Relaxed point defects in HgB4O7 (Pmn21)

Each is one defect in a periodic cell, named by the atoms that it adds and removes. Nearby atoms may have rearranged, and its site needn't be the most stable one. Unless it was free, the lattice is the bulk crystal's, which may come from another functional.

One interstitial Hg atom (B40Hg11O70, charge +1, atomic moments summing to 0.8 μB), loosely relaxed in r2SCAN:
121
Lattice="0 -4.3898 8.3871 0 8.7795 4.1935 -10.6776 -4.3898 0" pbc="T T T"
O -6.81 -3.371 1.527
O -8.353 -1.624 1.519
O -2.336 -1.62 1.517
O -3.935 1.122 1.547
O -10.662 -1.208 1.755
O -1.527 0.65 1.838
O -9.209 -3.772 2.003
B -8.029 -2.951 2.134
B -2.673 1.467 2.119
Hg -5.337 -1.387 2.176
B -9.391 -0.743 2.205
B -1.289 -0.738 2.185
B -1.252 3.625 2.217
O -9.395 -5.573 3.62
O -7.721 -2.679 3.601
O -2.945 -2.681 3.6
O -9.24 -0.902 3.633
O -1.427 -0.896 3.619
O -7.739 1.613 3.617
O -2.94 1.61 3.619
O -9.291 3.373 3.643
O -1.399 3.372 3.642
O -2.976 6.021 3.604
O -5.339 -3.246 3.8
O -7.156 -4.866 3.888
O -5.335 1.263 3.879
O -5.343 5.562 3.865
O -6.811 -0.609 3.96
O -3.857 -0.615 3.966
O -6.884 3.767 3.978
O -3.801 3.766 3.983
B -8.03 -1.354 4.208
B -2.632 -1.352 4.205
B -8.075 2.955 4.223
B -2.611 2.951 4.226
B -2.641 7.37 4.246
B -6.693 -3.506 4.286
B -3.983 -3.501 4.285
B -6.637 0.771 4.29
B -4.035 0.764 4.293
Hg 0.001 1.349 4.294
B -6.658 5.184 4.304
B -4.028 5.186 4.303
Hg -0.015 5.725 4.32
O -8.297 -6.029 5.698
O -6.758 -3.306 5.699
O -3.916 -3.286 5.697
O -8.295 -1.565 5.704
O -2.347 -1.566 5.704
O -6.798 0.975 5.718
O -3.869 0.961 5.721
O -8.319 2.781 5.715
O -2.362 2.773 5.715
Hg -5.34 3 5.661
O -3.877 5.413 5.721
O -10.65 -5.589 5.922
O -10.662 -1.207 5.866
O -0.025 7.588 5.884
O -9.148 -3.758 5.999
O -1.529 -3.765 6
O -9.204 0.647 6.125
O -1.458 0.645 6.16
O -1.479 5.003 6.174
B -8.002 -2.94 6.289
B -2.668 -2.934 6.29
B -8.009 1.417 6.319
B -2.663 1.41 6.327
B -2.651 5.829 6.321
B -9.379 -5.146 6.381
Hg -5.335 -1.367 6.385
B -9.403 -0.771 6.385
B -1.239 -0.774 6.403
B -9.44 3.58 6.405
B -1.242 3.576 6.397
Hg -5.344 -5.647 6.734
O -7.713 -7.149 7.799
O -9.223 -5.338 7.805
O -7.766 -2.841 7.801
O -2.914 -2.842 7.801
O -1.345 -1.08 7.824
O -9.304 -1.044 7.806
O -7.683 1.59 7.81
O -2.993 1.599 7.813
O -1.289 3.227 7.813
O -5.341 -3.192 8.027
O -6.921 -0.738 8.13
O -3.732 -0.727 8.113
O -5.337 0.876 8.055
O -3.529 3.918 8.087
O -3.851 -5.018 8.35
B -8.047 -5.799 8.44
O -6.838 -5.017 8.352
B -8.104 -1.487 8.399
B -2.569 -1.496 8.402
B -8.158 2.919 8.419
Hg -5.34 2.941 8.357
B -2.522 2.928 8.421
Hg -10.652 -7.439 8.513
B -6.631 -3.586 8.532
B -4.052 -3.587 8.531
Hg -10.646 -3.087 8.498
B -6.708 0.596 8.525
B -3.964 0.599 8.522
Hg -0.047 5.713 8.483
O -6.747 -3.263 9.934
O -8.354 -1.585 9.902
O -2.34 -1.583 9.906
O -6.856 0.837 9.92
O -3.827 0.834 9.919
O -2.386 2.752 9.894
O -0.033 3.171 10.148
O -9.153 -3.748 10.231
O -9.255 0.652 10.342
O -1.436 0.651 10.343
B -8.01 -2.921 10.506
Hg -5.342 -1.34 10.523
B -8.029 1.389 10.511
B -2.659 1.393 10.512
B -9.446 -0.767 10.604
B -1.304 3.628 10.588
O -1.468 3.442 12.005

One interstitial B atom (B41Hg10O70, charge +3), loosely relaxed in r2SCAN:
121
Lattice="0 -4.3898 8.3871 0 8.7795 4.1935 -10.6776 -4.3898 0" pbc="T T T"
O -6.791 -3.384 1.536
O -8.325 -1.594 1.488
O -2.35 -1.576 1.545
O -3.897 1.024 1.532
O 0 3.19 1.758
O -9.209 -3.739 1.948
O -1.474 0.648 1.939
B -7.995 -2.94 2.12
B -1.251 -0.745 2.068
B -2.685 1.454 2.118
Hg -5.34 -1.377 2.205
B -9.38 -0.729 2.171
B -1.297 3.664 2.169
O -2.914 -2.773 3.634
O -7.718 -2.738 3.6
O -9.2 -0.917 3.61
O -7.706 1.605 3.61
O -2.947 1.653 3.6
O -9.236 3.382 3.634
O -1.47 3.477 3.61
O -2.959 5.999 3.615
O -9.457 -5.446 3.672
O -1.218 -1.057 3.67
O -5.34 -3.197 3.831
O -5.313 1.206 3.838
O -3.71 -0.595 3.91
O -5.349 5.628 3.869
O -6.783 -0.627 4.015
O -6.823 3.751 4.003
O -3.88 3.773 4.014
B -7.977 -1.389 4.203
Hg -10.674 1.331 4.246
Hg 0 1.706 4.181
B -8 2.963 4.201
B -2.694 3.005 4.203
B -2.665 7.353 4.211
B -6.639 -3.6 4.285
B -4.072 -3.643 4.311
B -2.689 -1.466 4.261
B 0.001 -1.101 4.34
B -6.595 0.785 4.307
B -4.024 0.788 4.285
B -6.623 5.157 4.315
B -4.066 5.18 4.315
O -8.291 -5.987 5.706
O -6.761 -3.376 5.707
O -3.906 -3.398 5.726
O -8.291 -1.581 5.691
O -2.391 -1.595 5.705
O -0.001 -1.131 5.721
O -3.904 0.995 5.709
O -6.774 1.052 5.731
O -8.32 2.819 5.735
O -2.385 2.808 5.692
O -3.891 5.437 5.738
O -10.676 3.193 5.827
O 0 3.201 5.923
O -9.161 -3.735 6.046
O -1.484 -3.741 6.113
O -9.19 0.652 6.095
O -1.509 0.659 6.054
O -1.478 5.041 6.103
B -2.697 -2.987 6.333
B -7.972 -2.938 6.298
B -8.005 1.446 6.316
B -2.704 1.45 6.302
B -9.424 3.646 6.26
B -2.665 5.832 6.323
B -9.276 -5.1 6.387
Hg -5.359 -1.386 6.447
B -9.366 -0.766 6.357
B -1.404 -0.709 6.388
Hg -5.343 3.009 6.394
B -1.311 3.621 6.36
O -7.739 -7.185 7.808
O -9.289 -5.405 7.764
O -7.714 -2.78 7.793
O -2.954 -2.789 7.804
O -9.249 -1.041 7.793
O -1.402 -1.013 7.764
O -7.766 1.622 7.826
O -2.971 1.608 7.797
O -1.434 3.347 7.795
O -5.339 -3.194 8.035
O -5.354 1.215 8.042
O -6.96 3.796 8.116
O -6.869 -5.027 8.151
O -3.845 -5.031 8.214
O -6.849 -0.627 8.171
O -3.826 -0.633 8.165
O -3.845 3.753 8.164
B -8.034 -5.823 8.392
B -8.005 -1.438 8.409
B -2.655 -1.429 8.394
B -2.681 2.951 8.406
B -6.625 -3.632 8.486
B -4.062 -3.624 8.507
Hg -0.006 -3.007 8.488
B -6.619 0.758 8.511
B -4.066 0.767 8.49
Hg -0.002 1.331 8.502
B -7.989 2.928 8.456
Hg -0.002 5.06 8.473
O -6.771 -3.397 9.909
O -8.29 -1.588 9.9
O -2.352 -1.593 9.875
O -6.779 0.993 9.928
O -3.915 1.008 9.914
O -2.391 2.806 9.901
O -0.002 3.181 10.141
O -9.187 -3.723 10.246
O -1.497 0.668 10.239
O -9.2 0.646 10.305
B -7.982 -2.953 10.497
B -7.988 1.401 10.53
B -2.694 1.442 10.498
Hg -5.339 -1.386 10.614
B -9.382 -0.78 10.615
Hg -5.311 2.998 10.65
B -1.298 3.613 10.616
O -1.435 3.387 12.023

One interstitial B atom (B41Hg10O70, charge +2, atomic moments summing to 0.8 μB), relaxed in r2SCAN:
121
Lattice="0 -4.3898 8.3871 0 8.7795 4.1935 -10.6776 -4.3898 0" pbc="T T T"
O -6.783 -3.379 1.534
O -8.316 -1.587 1.49
O -2.354 -1.574 1.547
O -3.904 1.029 1.532
O 0 3.191 1.752
O -9.2 -3.73 1.923
O -1.484 0.656 1.913
B -7.993 -2.937 2.115
B -1.255 -0.737 2.105
B -2.685 1.458 2.112
Hg -5.335 -1.373 2.217
B -9.385 -0.735 2.177
B -1.292 3.658 2.175
O -2.915 -2.773 3.623
O -7.714 -2.743 3.598
O -9.208 -0.938 3.612
O -7.698 1.602 3.61
O -2.948 1.647 3.598
O -9.26 3.333 3.639
O -1.462 3.458 3.611
O -2.969 5.997 3.613
O -9.423 -5.384 3.677
O -1.253 -0.995 3.675
O -5.339 -3.198 3.832
O -5.309 1.199 3.829
O -3.72 -0.604 3.914
O -5.351 5.616 3.853
O -6.787 -0.628 4.025
O -6.846 3.759 3.993
O -3.876 3.77 4.02
B -2.656 -1.455 4.244
B -7.984 -1.397 4.206
Hg 0.001 1.647 4.226
B -8.014 2.956 4.21
B -2.686 2.997 4.206
B -2.656 7.348 4.216
B -6.638 -3.608 4.285
B -4.062 -3.631 4.306
B 0.001 -1.365 4.327
B -6.591 0.788 4.307
B -4.021 0.779 4.283
Hg -10.676 1.333 4.269
B -6.628 5.163 4.311
B -4.07 5.181 4.312
O -8.305 -5.992 5.701
O -6.761 -3.383 5.708
O -3.909 -3.386 5.723
O -8.291 -1.593 5.691
O -2.376 -1.599 5.699
O -0.001 -1.125 5.744
O -3.902 0.987 5.708
O -6.751 1.072 5.729
O -8.318 2.82 5.739
O -2.385 2.796 5.691
O -3.916 5.454 5.734
O -10.677 3.201 5.864
O 0.001 3.21 5.917
O -9.152 0.636 6.044
O -1.518 5.025 6.049
O -9.163 -3.735 6.055
O -1.505 0.659 6.063
O -1.507 -3.751 6.174
B -2.697 -2.985 6.341
B -7.975 -2.944 6.299
B -7.998 1.447 6.309
B -2.7 1.443 6.3
B -9.422 3.654 6.299
B -2.673 5.832 6.313
B -9.307 -5.108 6.378
Hg -5.353 -1.38 6.435
B -9.365 -0.762 6.355
B -1.372 -0.717 6.379
Hg -5.343 3.016 6.4
B -1.31 3.626 6.356
O -7.722 -7.167 7.813
O -9.286 -5.406 7.766
O -7.711 -2.778 7.794
O -2.972 -2.769 7.809
O -9.249 -1.033 7.79
O -1.404 -1.013 7.766
O -7.766 1.622 7.816
O -2.974 1.611 7.795
O -1.433 3.355 7.791
O -5.34 -3.19 8.032
O -5.356 1.224 8.04
O -6.949 3.789 8.122
O -6.865 -5.019 8.152
O -3.828 -5.02 8.201
O -6.848 -0.622 8.169
O -3.831 -0.622 8.164
O -3.841 3.759 8.165
B -8.033 -5.814 8.392
B -8.011 -1.432 8.404
B -2.656 -1.418 8.393
B -8.02 2.939 8.441
B -2.673 2.956 8.402
Hg 0 5.166 8.442
B -6.625 -3.626 8.486
B -4.059 -3.615 8.505
Hg -0.005 -3.015 8.465
B -6.628 0.77 8.505
B -4.068 0.776 8.488
Hg -0.001 1.354 8.505
O -6.768 -3.393 9.909
O -8.291 -1.59 9.898
O -2.361 -1.584 9.877
O -6.778 1.001 9.924
O -3.918 1.014 9.914
O -2.389 2.804 9.899
O -0.002 3.205 10.122
O -1.499 0.664 10.246
O -9.184 -3.727 10.253
O -9.178 0.634 10.368
B -7.983 -2.953 10.497
B -7.988 1.402 10.537
B -2.694 1.442 10.497
Hg -5.343 -1.377 10.617
B -9.385 -0.779 10.621
Hg -5.317 3.005 10.641
B -1.295 3.615 10.621
O -1.415 3.343 12.028

O in place of one Hg atom (B40Hg9O71, charge +2), loosely relaxed in r2SCAN:
120
Lattice="0 -4.3898 8.3871 0 8.7795 4.1935 -10.6776 -4.3898 0" pbc="T T T"
O -2.385 -1.637 1.504
O -3.821 0.827 1.519
O -6.808 -3.416 1.58
O -8.303 -1.621 1.561
O -10.668 -1.247 1.828
O -9.217 -3.742 2.125
B -8.012 -2.974 2.202
Hg -5.402 -1.431 2.249
B -1.269 -1.132 2.248
B -9.363 -0.767 2.24
B -3.042 1.66 2.184
B -1.279 3.608 2.233
O -2.982 -2.789 3.603
O -1.527 -0.888 3.558
O -7.739 1.586 3.645
O -2.994 1.599 3.579
O -1.454 3.378 3.638
O -2.976 5.942 3.606
O -9.36 -5.536 3.67
O -7.699 -2.755 3.671
O -9.219 -0.963 3.667
O -9.297 3.325 3.653
O -5.365 -3.241 3.839
O -5.356 1.239 3.85
O -5.374 5.56 3.873
O -3.918 -0.661 4.011
O -6.901 3.749 4.032
O -3.869 3.721 3.984
O -6.804 -0.631 4.062
B -2.72 -1.424 4.202
B -2.673 2.977 4.246
B -2.666 7.303 4.159
B -4.083 -3.656 4.304
B -6.649 -3.647 4.333
Hg -10.596 -2.964 4.324
B -7.996 -1.408 4.267
B -4.121 0.737 4.329
B -6.633 0.791 4.328
Hg -10.641 1.356 4.268
B -8.078 2.944 4.253
B -4.083 5.121 4.306
B -6.662 5.142 4.355
O -8.317 -6.005 5.748
O -3.945 -3.376 5.714
O -2.37 -1.614 5.677
O -3.916 0.984 5.724
O -2.387 2.775 5.706
O -3.933 5.35 5.729
O -6.766 -3.415 5.762
O -8.288 -1.605 5.75
O -6.782 1.053 5.751
O -8.36 2.798 5.751
O -0.059 7.695 5.902
O -10.673 -1.219 5.95
O -0.003 -1.249 6.038
O -1.495 0.631 6.048
O -9.185 -3.759 6.114
O -9.204 0.639 6.104
O -1.507 5.013 6.093
B -2.701 -2.985 6.267
B -8.021 1.436 6.34
B -2.697 1.413 6.304
B -2.724 5.752 6.321
B -9.379 -5.154 6.42
B -7.981 -2.968 6.35
Hg -5.378 -1.404 6.412
B -9.389 -0.769 6.415
B -1.313 -0.757 6.382
B -1.283 3.605 6.402
Hg -5.381 3.007 6.455
B -9.429 3.631 6.462
O -7.734 -7.168 7.847
O -7.707 -2.799 7.838
O -2.958 -2.819 7.773
O -9.242 -1.002 7.842
O -1.518 -0.929 7.822
O -7.736 1.572 7.839
O -2.972 1.561 7.798
O -1.438 3.346 7.818
O -9.189 -5.298 7.866
O -0.436 -2.813 7.932
O -5.35 1.196 8.042
O -3.848 -5.075 8.126
O -5.32 -3.191 8.08
O -6.826 -0.655 8.244
O -3.886 -0.689 8.201
O -6.936 3.75 8.184
O -3.846 3.723 8.193
O -6.805 -5.042 8.259
B -2.708 -1.476 8.37
B -8.023 -1.442 8.446
B -8.076 2.919 8.439
B -2.669 2.919 8.41
B -7.985 -5.827 8.472
B -4.042 -3.686 8.451
B -6.603 -3.625 8.544
Hg -10.675 -2.962 8.527
B -4.073 0.736 8.49
B -6.629 0.764 8.51
O -10.192 -6.989 8.615
Hg -10.621 1.189 8.582
O -2.358 -1.717 9.889
O -8.312 -1.62 9.933
O -3.924 0.946 9.917
O -6.76 1.028 9.949
O -2.385 2.724 9.892
O -6.752 -3.367 9.962
O -0.007 3.186 10.123
O -1.567 4.966 10.181
O -9.182 -3.765 10.281
O -9.151 0.606 10.309
O -1.517 0.577 10.252
B -7.999 -2.965 10.534
B -8.008 1.418 10.547
B -2.699 1.378 10.498
Hg -5.546 -1.205 10.613
B -9.41 -0.779 10.634
Hg -5.356 2.972 10.605
B -1.305 3.588 10.581
O -1.449 3.339 11.993

O in place of one Hg atom (B40Hg9O71, charge -2), relaxed in r2SCAN:
120
Lattice="0 -4.3898 8.3871 0 8.7795 4.1935 -10.6776 -4.3898 0" pbc="T T T"
O -0.85 0.986 0.686
O -6.793 -3.398 1.526
O -8.336 -1.626 1.526
O -2.361 -1.587 1.494
O -3.824 0.947 1.501
O -0.008 3.253 1.824
O -9.163 -3.799 2.002
O -1.384 0.676 1.977
B -8.038 -2.992 2.125
B -2.692 1.497 2.119
Hg -5.386 -1.396 2.182
B -9.404 -0.754 2.223
B -1.238 -0.844 2.207
B -1.275 3.668 2.218
O -9.272 -5.502 3.643
O -7.697 -2.767 3.626
O -2.974 -2.789 3.595
O -1.443 -1.025 3.611
O -9.191 -0.945 3.65
O -7.687 1.587 3.608
O -2.953 1.621 3.59
O -9.245 3.325 3.605
O -1.5 3.489 3.64
O -3.009 5.962 3.593
O -5.346 -3.205 3.819
O -5.321 1.223 3.816
O -5.373 5.605 3.844
O -6.779 -0.643 4.008
O -3.842 -0.637 3.967
O -3.913 3.735 4.027
O -6.854 3.756 3.972
Hg -10.665 -3.021 4.155
B -7.991 -1.418 4.225
B -2.662 -1.436 4.207
B -8.031 2.948 4.202
B -2.677 2.995 4.223
B -2.629 7.318 4.168
B -6.633 -3.628 4.29
B -4.061 -3.632 4.282
B -6.596 0.772 4.289
B -4.05 0.765 4.278
Hg -10.657 1.377 4.288
B -6.666 5.162 4.295
B -4.092 5.159 4.292
O -8.296 -5.998 5.721
O -6.749 -3.405 5.721
O -3.921 -3.379 5.7
O -8.262 -1.596 5.715
O -2.37 -1.608 5.689
O -6.741 1.011 5.716
O -3.912 1.005 5.698
O -8.286 2.772 5.704
O -2.395 2.8 5.7
O -3.923 5.428 5.711
O -10.671 -1.193 5.926
O -10.676 -5.564 5.979
O -9.164 -3.73 6.03
O -1.506 0.662 6.015
O -10.663 3.115 5.962
O -1.53 -3.788 6.062
O -9.157 0.628 6.084
O -1.512 5.031 6.081
B -7.986 -2.969 6.298
B -2.673 -2.963 6.3
B -7.983 1.419 6.302
B -2.678 1.428 6.281
B -2.684 5.822 6.299
B -9.392 -5.116 6.423
Hg -5.314 -1.404 6.421
B -9.388 -0.772 6.396
B -1.285 -0.721 6.41
Hg -5.354 3.017 6.391
B -9.39 3.606 6.41
B -1.275 3.627 6.39
O -7.749 -7.17 7.804
O -9.187 -5.252 7.826
O -7.687 -2.81 7.799
O -2.989 -2.739 7.755
O -9.23 -1.036 7.809
O -1.507 -0.85 7.81
O -7.7 1.579 7.806
O -2.977 1.588 7.78
O -1.435 3.365 7.801
O -5.313 -3.21 8.042
O -5.347 1.212 8.019
O -3.781 -5.022 8.115
O -6.818 -0.652 8.198
O -3.899 -0.657 8.226
O -6.867 3.749 8.167
O -3.849 3.744 8.155
O -6.789 -5.067 8.269
B -8.067 -5.821 8.435
B -8.013 -1.451 8.407
B -2.631 -1.419 8.398
B -8.033 2.931 8.422
B -2.658 2.946 8.387
B -6.593 -3.644 8.505
B -3.998 -3.626 8.459
Hg -10.668 -3.126 8.506
B -6.623 0.764 8.493
B -4.071 0.762 8.477
Hg -10.671 1.387 8.613
O -6.725 -3.362 9.923
O -8.275 -1.614 9.893
O -2.391 -1.586 9.908
O -6.752 1.018 9.922
O -3.941 1.015 9.901
O -2.402 2.779 9.867
O -10.664 -1.2 10.081
O -9.14 0.609 10.243
O -1.529 0.663 10.246
O -9.14 -3.744 10.269
B -7.972 -2.957 10.498
B -8.007 1.425 10.516
B -2.708 1.435 10.478
Hg -5.357 -1.331 10.56
B -9.397 -0.767 10.592
Hg -5.365 3.019 10.615
B -1.265 3.603 10.573
O -1.402 3.217 11.947

O in place of one Hg atom (B40Hg9O71, charge +1, atomic moments summing to 0.8 μB), loosely relaxed in r2SCAN:
120
Lattice="0 -4.3898 8.3871 0 8.7795 4.1935 -10.6776 -4.3898 0" pbc="T T T"
O -2.383 -1.627 1.505
O -3.825 0.851 1.517
O -6.804 -3.402 1.567
O -8.318 -1.618 1.554
O -0.004 3.192 1.824
O -9.2 -3.754 2.107
B -8.013 -2.961 2.184
Hg -5.418 -1.414 2.235
B -1.259 -1.133 2.243
B -9.403 -0.771 2.237
B -3.043 1.689 2.179
B -1.248 3.629 2.251
O -2.984 -2.784 3.602
O -1.52 -0.893 3.551
O -7.728 1.594 3.642
O -2.993 1.611 3.578
O -9.296 3.31 3.643
O -2.991 5.953 3.609
O -9.343 -5.531 3.655
O -7.701 -2.754 3.661
O -9.224 -0.974 3.674
O -1.458 3.391 3.659
O -5.365 -3.232 3.838
O -5.353 1.241 3.843
O -5.369 5.571 3.864
O -3.907 -0.651 4.002
O -3.879 3.73 3.994
O -6.896 3.759 4.021
O -6.805 -0.626 4.052
B -2.714 -1.421 4.205
Hg -10.634 1.333 4.249
B -8.07 2.949 4.243
B -2.667 7.308 4.162
B -6.65 -3.642 4.327
B -4.083 -3.649 4.305
Hg -10.61 -2.968 4.335
B -7.998 -1.407 4.264
B -4.116 0.745 4.323
B -6.629 0.794 4.322
B -2.676 2.992 4.253
B -4.088 5.133 4.308
B -6.662 5.161 4.338
O -8.316 -6.007 5.739
O -3.947 -3.373 5.714
O -8.288 -1.599 5.749
O -2.377 -1.612 5.672
O -6.772 1.048 5.747
O -3.918 0.997 5.72
O -8.343 2.797 5.741
O -2.394 2.786 5.714
O -3.94 5.366 5.732
O -6.768 -3.41 5.756
O -0.048 7.684 5.896
O -0.007 -1.216 5.969
O -1.502 0.641 6.029
O 0.001 3.186 5.961
O -9.184 -3.752 6.101
O -9.192 0.641 6.1
O -1.515 5.02 6.098
B -7.99 -2.968 6.344
B -2.699 -2.977 6.275
B -8.012 1.435 6.334
B -2.69 1.417 6.303
B -2.727 5.76 6.322
B -9.405 -5.161 6.417
Hg -5.365 -1.405 6.421
B -9.392 -0.762 6.426
B -1.294 -0.759 6.385
Hg -5.377 3.01 6.446
B -1.285 3.614 6.418
B -9.414 3.624 6.454
O -7.713 -7.155 7.828
O -7.711 -2.799 7.833
O -2.98 -2.798 7.767
O -9.239 -0.999 7.845
O -1.504 -0.926 7.805
O -7.728 1.575 7.832
O -2.971 1.569 7.798
O -1.441 3.353 7.827
O -9.218 -5.31 7.851
O -5.346 1.199 8.035
O -3.842 -5.063 8.13
O -5.326 -3.194 8.075
O -6.823 -0.656 8.243
O -3.887 -0.68 8.21
O -6.924 3.75 8.183
O -3.853 3.729 8.186
O -6.818 -5.037 8.26
O -0.554 -3.139 8.318
B -4.037 -3.667 8.448
B -2.678 -1.451 8.363
B -8.025 -1.443 8.441
B -8.071 2.921 8.438
B -2.669 2.928 8.41
O -10.094 -7.319 8.53
B -8.023 -5.817 8.455
B -6.609 -3.626 8.539
B -4.069 0.74 8.49
B -6.625 0.766 8.501
Hg -0.004 1.342 8.534
Hg -10.632 1.245 8.641
O -2.371 -1.686 9.897
O -8.303 -1.621 9.929
O -6.751 1.029 9.937
O -3.932 0.96 9.919
O -2.396 2.74 9.893
O -6.747 -3.365 9.959
O -0.007 3.181 10.111
O -1.565 4.972 10.202
O -9.178 -3.757 10.299
O -9.133 0.594 10.304
O -1.52 0.607 10.284
B -7.996 -2.968 10.531
B -8 1.422 10.544
B -2.706 1.392 10.499
Hg -5.542 -1.19 10.601
B -9.408 -0.788 10.622
Hg -5.373 2.993 10.614
B -1.3 3.593 10.575
O -1.442 3.311 11.987

O in place of one Hg atom (B40Hg9O71, charge -1, atomic moments summing to 0.9 μB), loosely relaxed in r2SCAN:
120
Lattice="0 -4.3898 8.3871 0 8.7795 4.1935 -10.6776 -4.3898 0" pbc="T T T"
O -0.74 1.031 0.705
O -6.816 -3.429 1.538
O -8.33 -1.636 1.531
O -2.372 -1.609 1.493
O -3.889 1.003 1.494
O -1.449 0.646 1.802
O 0 3.225 1.784
O -9.211 -3.781 2.072
B -8.043 -2.997 2.145
B -2.765 1.548 2.091
Hg -5.4 -1.41 2.172
B -1.25 -0.887 2.181
B -9.4 -0.78 2.214
B -1.256 3.65 2.21
O -7.684 -2.768 3.633
O -2.955 -2.781 3.589
O -1.465 -0.933 3.58
O -7.696 1.589 3.619
O -2.945 1.607 3.558
O -9.263 3.32 3.625
O -1.444 3.411 3.631
O -3.002 5.982 3.593
O -9.294 -5.526 3.655
O -9.221 -1 3.65
O -5.341 -3.21 3.816
O -5.327 1.232 3.817
O -5.37 5.589 3.859
O -6.797 -0.633 4.002
O -3.863 -0.642 3.964
O -6.861 3.747 3.97
O -3.866 3.74 3.978
B -7.988 -1.422 4.227
B -2.664 -1.415 4.188
B -8.038 2.947 4.213
B -2.659 2.981 4.208
B -2.661 7.333 4.17
B -6.626 -3.632 4.3
B -4.053 -3.629 4.283
Hg -10.601 -2.989 4.29
B -6.601 0.78 4.294
B -4.062 0.761 4.271
Hg -10.649 1.383 4.269
B -6.668 5.148 4.307
B -4.081 5.147 4.291
O -8.294 -6.008 5.726
O -6.741 -3.4 5.729
O -3.91 -3.362 5.698
O -8.261 -1.597 5.72
O -2.361 -1.592 5.672
O -6.741 1.018 5.723
O -3.9 1.008 5.687
O -8.29 2.788 5.72
O -2.386 2.803 5.688
O -3.915 5.389 5.714
O -10.659 -1.193 5.937
O -10.669 3.117 5.946
O -10.669 -5.567 5.971
O -1.519 -3.773 6.027
O -9.153 -3.742 6.031
O -1.488 0.671 5.99
O -9.155 0.633 6.083
O -1.496 5.027 6.07
B -7.975 -2.967 6.307
B -2.663 -2.95 6.28
B -7.981 1.424 6.312
B -2.673 1.438 6.27
B -2.683 5.802 6.296
B -9.383 -5.135 6.427
Hg -5.33 -1.388 6.396
B -9.373 -0.763 6.407
B -1.276 -0.72 6.392
Hg -5.355 3.02 6.412
B -9.399 3.598 6.43
B -1.269 3.627 6.392
O -7.742 -7.176 7.813
O -9.183 -5.256 7.831
O -7.695 -2.812 7.804
O -2.956 -2.762 7.762
O -9.229 -1.023 7.821
O -1.508 -0.836 7.793
O -7.696 1.574 7.814
O -2.966 1.589 7.772
O -1.426 3.367 7.804
O -5.331 -3.189 8.015
O -5.341 1.214 8.022
O -3.828 -5.02 8.147
O -6.814 -0.658 8.214
O -3.896 -0.658 8.192
O -6.877 3.747 8.176
O -3.837 3.746 8.162
O -6.79 -5.068 8.269
B -8.058 -5.826 8.435
B -8.014 -1.45 8.418
B -2.643 -1.4 8.368
B -8.037 2.922 8.429
B -2.65 2.947 8.387
B -6.599 -3.642 8.507
B -4.037 -3.613 8.451
Hg -10.658 -3.114 8.524
B -6.614 0.76 8.499
B -4.063 0.758 8.47
Hg -10.651 1.364 8.607
O -6.738 -3.364 9.925
O -8.294 -1.624 9.901
O -2.386 -1.573 9.884
O -6.747 1.018 9.93
O -3.912 0.996 9.895
O -2.39 2.777 9.874
O -10.676 -1.209 10.108
O -9.152 -3.761 10.296
O -9.139 0.599 10.258
O -1.501 0.658 10.292
B -7.98 -2.965 10.509
B -8.006 1.415 10.527
B -2.693 1.433 10.486
Hg -5.406 -1.307 10.564
B -9.402 -0.775 10.606
Hg -5.372 3.002 10.62
B -1.278 3.622 10.574
O -1.443 3.325 11.975
